Relaxed structures: P42/mnm MoO2(100) on Fm-3m Cu(110)

4 cells of MoO2(100) on 6 of Cu(110), with [010] along [1-10]; the film is strained by +2.8% and −1.1% in the plane and −1.7% along its normal. The learned potential PET-MAD placed the film on the substrate, for up to three pairs of terminations. DFT then relaxed up to 6 Å on each side of the interface, with the rest of the substrate held and the rest of the film rigid, and the same atoms of each slab alone.

The interface (60 Cu, 20 Mo and 40 O atoms), relaxed in r2SCAN+rVV10:
120
Lattice="5.0479 0 0 0 10.7081 0 0 0 38.4" pbc="T T F"
Cu 1.266 1.783 6.941
Cu 3.789 1.783 6.941
Cu 1.266 5.352 6.941
Cu 3.789 5.352 6.941
Cu 1.266 8.921 6.941
Cu 3.789 8.921 6.941
Cu 0.004 3.568 8.076
Cu 2.528 3.568 8.076
Cu 0.004 7.137 8.076
Cu 2.528 7.137 8.076
Cu 0.004 10.706 8.076
Cu 2.528 10.706 8.076
Cu 1.267 1.785 9.373
Cu 3.791 1.785 9.373
Cu 1.267 5.354 9.373
Cu 3.791 5.354 9.373
Cu 1.267 8.924 9.373
Cu 3.791 8.924 9.373
Cu 0.001 0 10.609
Cu 2.525 0 10.609
Cu 0.001 3.569 10.609
Cu 2.525 3.569 10.609
Cu 0.001 7.139 10.609
Cu 2.525 7.139 10.609
Cu 1.262 1.785 11.847
Cu 3.786 1.785 11.847
Cu 1.262 5.354 11.847
Cu 3.786 5.354 11.847
Cu 1.262 8.924 11.847
Cu 3.786 8.924 11.847
Cu 2.52 0.008 13.127
Cu 5.041 0.004 13.114
Cu 2.52 3.549 13.119
Cu 5.043 3.555 13.111
Cu 2.519 7.145 13.108
Cu 5.04 7.145 13.104
Cu 1.256 5.341 14.338
Cu 3.772 5.34 14.323
Cu 3.771 8.942 14.349
Cu 1.253 1.772 14.376
Cu 3.772 1.77 14.382
Cu 1.25 8.942 14.362
Cu 5.031 0.006 15.641
Cu 2.51 3.549 15.647
Cu 5.032 3.545 15.616
Cu 5.033 7.141 15.574
Cu 2.505 7.159 15.604
Cu 2.5 10.701 15.692
Cu 1.259 5.399 16.824
Cu 3.75 5.397 16.756
Cu 3.779 8.869 16.83
Cu 3.742 1.787 16.927
Cu 1.236 8.854 16.924
Cu 1.252 1.788 16.956
Cu 5.028 3.771 18.041
Cu 2.397 3.664 18.146
Cu 0.034 7.07 18.088
Cu 0.013 10.62 18.08
Cu 2.485 7.091 18.171
Cu 2.475 10.548 18.18
O 4.568 1.456 19.402
O 3.699 4.138 19.487
O 3.833 6.908 19.588
O 3.611 9.752 19.566
Mo 4.856 8.454 20.494
Mo 4.95 3.027 20.626
Mo 4.811 5.431 20.608
Mo 4.822 0.127 20.79
O 0.931 6.936 21.403
O 1.009 1.58 21.544
O 1.02 4.247 21.627
O 1.03 9.572 21.594
O 3.551 2.853 21.876
O 3.454 5.502 21.95
O 3.544 8.231 21.871
O 3.441 0.162 22.034
Mo 2.36 6.982 22.912
Mo 2.389 1.652 23.006
Mo 2.422 4.089 23.02
Mo 2.406 9.409 23.026
O 1.345 0.183 24.002
O 1.343 5.542 23.986
O 1.272 2.858 24.085
O 1.251 8.182 24.052
O 3.823 1.53 24.33
O 3.835 4.172 24.332
O 3.813 6.88 24.302
O 3.816 9.526 24.341
Mo 4.905 0.17 25.387
Mo 4.905 2.847 25.387
Mo 4.905 5.524 25.387
Mo 4.905 8.201 25.387
O 0.922 1.509 26.504
O 0.922 4.186 26.504
O 0.922 6.863 26.504
O 0.922 9.54 26.504
O 3.452 0.167 26.738
O 3.452 2.844 26.738
O 3.452 5.521 26.738
O 3.452 8.198 26.738
Mo 2.362 1.505 27.761
Mo 2.362 4.182 27.761
Mo 2.362 6.859 27.761
Mo 2.362 9.536 27.761
O 1.325 0.168 28.965
O 1.325 2.845 28.965
O 1.325 5.522 28.965
O 1.325 8.199 28.965
O 3.767 1.508 29.256
O 3.767 4.185 29.256
O 3.767 6.862 29.256
O 3.767 9.539 29.256
Mo 4.931 0.168 30.133
Mo 4.931 2.845 30.133
Mo 4.931 5.522 30.133
Mo 4.931 8.199 30.133
O 0.013 1.507 31.488
O 0.013 4.184 31.488
O 0.013 6.861 31.488
O 0.013 9.538 31.488

The strained slab of P42/mnm MoO2(100) alone (20 Mo and 40 O atoms), relaxed in r2SCAN+rVV10:
60
Lattice="5.0479 0 0 0 10.7081 0 0 0 25.6" pbc="T T F"
O 4.66 1.535 6.741
O 4.661 4.151 6.741
O 4.66 6.889 6.741
O 4.66 9.505 6.741
Mo 4.896 0.167 8.059
Mo 4.856 2.842 8.139
Mo 4.896 5.521 8.059
Mo 4.856 8.196 8.139
O 1.063 1.496 8.875
O 1.062 4.19 8.876
O 1.062 6.849 8.876
O 1.062 9.544 8.876
O 3.499 0.166 9.248
O 3.499 5.52 9.247
O 3.404 2.842 9.326
O 3.404 8.197 9.326
Mo 2.39 1.381 10.442
Mo 2.389 4.305 10.441
Mo 2.39 6.735 10.442
Mo 2.389 9.659 10.441
O 1.325 2.843 11.41
O 1.325 8.197 11.41
O 1.238 0.165 11.49
O 1.238 5.519 11.49
O 3.801 1.488 11.743
O 3.802 4.197 11.742
O 3.801 6.842 11.743
O 3.802 9.551 11.742
Mo 4.887 0.166 12.822
Mo 4.887 2.843 12.822
Mo 4.887 5.52 12.822
Mo 4.887 8.197 12.822
O 0.904 1.504 13.939
O 0.904 4.181 13.939
O 0.904 6.858 13.939
O 0.904 9.535 13.939
O 3.434 0.162 14.173
O 3.434 2.839 14.173
O 3.434 5.516 14.173
O 3.434 8.193 14.173
Mo 2.345 1.5 15.196
Mo 2.345 4.178 15.196
Mo 2.345 6.855 15.196
Mo 2.345 9.532 15.196
O 1.307 0.163 16.4
O 1.307 2.84 16.4
O 1.307 5.517 16.4
O 1.307 8.194 16.4
O 3.749 1.504 16.691
O 3.749 4.181 16.691
O 3.749 6.858 16.691
O 3.749 9.535 16.691
Mo 4.913 0.163 17.568
Mo 4.913 2.84 17.568
Mo 4.913 5.517 17.568
Mo 4.913 8.194 17.568
O 5.042 1.502 18.923
O 5.042 4.179 18.923
O 5.042 6.856 18.923
O 5.042 9.533 18.923
